Relaxed structures: Im-3m Fe(111) on Fm-3m K2PdCl6(111)

3 cells of Fe(111) on 1 of K2PdCl6(111), with [11-2] along [10-1]; the film is strained by −2.7% and −2.7% in the plane and +3.0% along its normal. The learned potential PET-MAD placed the film on the substrate, for up to three pairs of terminations. DFT then relaxed up to 6 Å on each side of the interface, with the rest of the substrate held and the rest of the film rigid, and the same atoms of each slab alone.

The interface (Cl24Fe42K8Pd4), relaxed in r2SCAN+rVV10:
78
Lattice="6.8025 0 0 -3.4013 5.8911 0 0 0 48" pbc="T T F"
Cl 1.654 0.953 7.436
Cl 5.155 0.95 7.439
Cl 3.404 3.986 7.435
K 0.006 3.923 7.642
Pd -3.395 5.889 8.762
Cl 0.002 1.878 10.131
Cl -1.766 4.949 10.132
Cl 1.779 4.946 10.129
K 3.406 1.963 10.214
K 0 0 12.997
Cl 3.401 0.068 13.045
Cl 1.76 2.912 13.045
Cl 5.043 2.912 13.045
Pd 3.401 1.964 14.385
Cl 1.76 1.016 15.726
Cl 5.043 1.016 15.726
Cl 3.401 3.859 15.726
K 0 3.927 15.774
Cl 0 2.032 18.599
K 3.401 1.964 18.551
Cl -1.642 4.875 18.599
Cl 1.642 4.875 18.599
Pd 0 3.927 19.939
K 0 0 21.328
Cl -1.642 2.98 21.28
Cl 1.642 2.98 21.28
Cl 0 5.823 21.28
K 0.132 3.717 23.846
Cl 5.355 1.032 24.032
Cl 1.915 0.406 24.491
Cl 3.224 3.889 24.957
Pd -3.082 5.818 26.079
K 3.937 1.48 26.459
Cl 0.931 1.884 27.245
Cl 2.325 5.162 27.975
Cl -1.119 4.32 28.129
Fe 0.7 1.834 29.512
Fe 3.678 3.755 29.487
Fe 0.318 5.728 29.558
Fe 2.657 5.792 30.347
Fe -0.761 3.736 30.39
Fe 2.762 1.806 30.528
Fe 4.976 1.809 31.227
Fe 1.544 3.789 31.15
Fe -1.876 5.747 31.181
Fe 0.434 1.821 32.043
Fe 3.815 3.775 32.054
Fe 0.413 5.743 32.064
Fe 2.69 1.818 32.938
Fe -0.714 3.778 32.886
Fe 2.69 5.748 32.878
Fe 1.556 3.789 33.738
Fe -1.847 5.74 33.746
Fe 4.969 1.818 33.757
Fe 0.43 1.82 34.595
Fe 3.827 3.784 34.598
Fe 0.426 5.745 34.598
Fe 2.697 1.821 35.413
Fe -0.705 3.785 35.413
Fe 2.697 5.748 35.413
Fe 4.964 1.821 36.262
Fe 1.563 3.785 36.262
Fe -1.838 5.748 36.262
Fe 0.429 1.821 37.111
Fe 3.83 3.785 37.111
Fe 0.429 5.748 37.111
Fe 2.697 1.821 37.96
Fe -0.705 3.785 37.96
Fe 2.697 5.748 37.96
Fe 4.964 1.821 38.809
Fe 1.563 3.785 38.809
Fe -1.838 5.748 38.809
Fe 0.429 1.821 39.657
Fe 3.83 3.785 39.657
Fe 0.429 5.748 39.657
Fe 2.697 1.821 40.506
Fe -0.705 3.785 40.506
Fe 2.697 5.748 40.506

The strained slab of Im-3m Fe(111) alone (Fe42), relaxed in r2SCAN+rVV10:
42
Lattice="6.8025 0 0 -3.4013 5.8911 0 0 0 25.6" pbc="T T F"
Fe 0.499 1.826 7.403
Fe 3.9 3.79 7.403
Fe 0.498 5.754 7.403
Fe 2.767 1.828 8.244
Fe -0.634 3.792 8.244
Fe 2.767 5.756 8.244
Fe 5.035 1.829 8.92
Fe 1.633 3.792 8.92
Fe -1.768 5.756 8.92
Fe 0.499 1.828 9.874
Fe 3.9 3.791 9.874
Fe 0.499 5.755 9.874
Fe 2.767 1.829 10.71
Fe -0.634 3.792 10.71
Fe 2.767 5.756 10.71
Fe 5.035 1.829 11.549
Fe 1.634 3.793 11.549
Fe -1.767 5.757 11.549
Fe 0.5 1.829 12.411
Fe 3.902 3.793 12.411
Fe 0.5 5.757 12.411
Fe 2.769 1.831 13.224
Fe -0.633 3.795 13.224
Fe 2.769 5.758 13.224
Fe 5.036 1.831 14.073
Fe 1.635 3.795 14.073
Fe -1.766 5.758 14.073
Fe 0.501 1.831 14.922
Fe 3.902 3.795 14.922
Fe 0.501 5.758 14.922
Fe 2.769 1.831 15.771
Fe -0.633 3.795 15.771
Fe 2.769 5.758 15.771
Fe 5.036 1.831 16.62
Fe 1.635 3.795 16.62
Fe -1.766 5.758 16.62
Fe 0.501 1.831 17.469
Fe 3.902 3.795 17.469
Fe 0.501 5.758 17.469
Fe 2.769 1.831 18.318
Fe -0.633 3.795 18.318
Fe 2.769 5.758 18.318
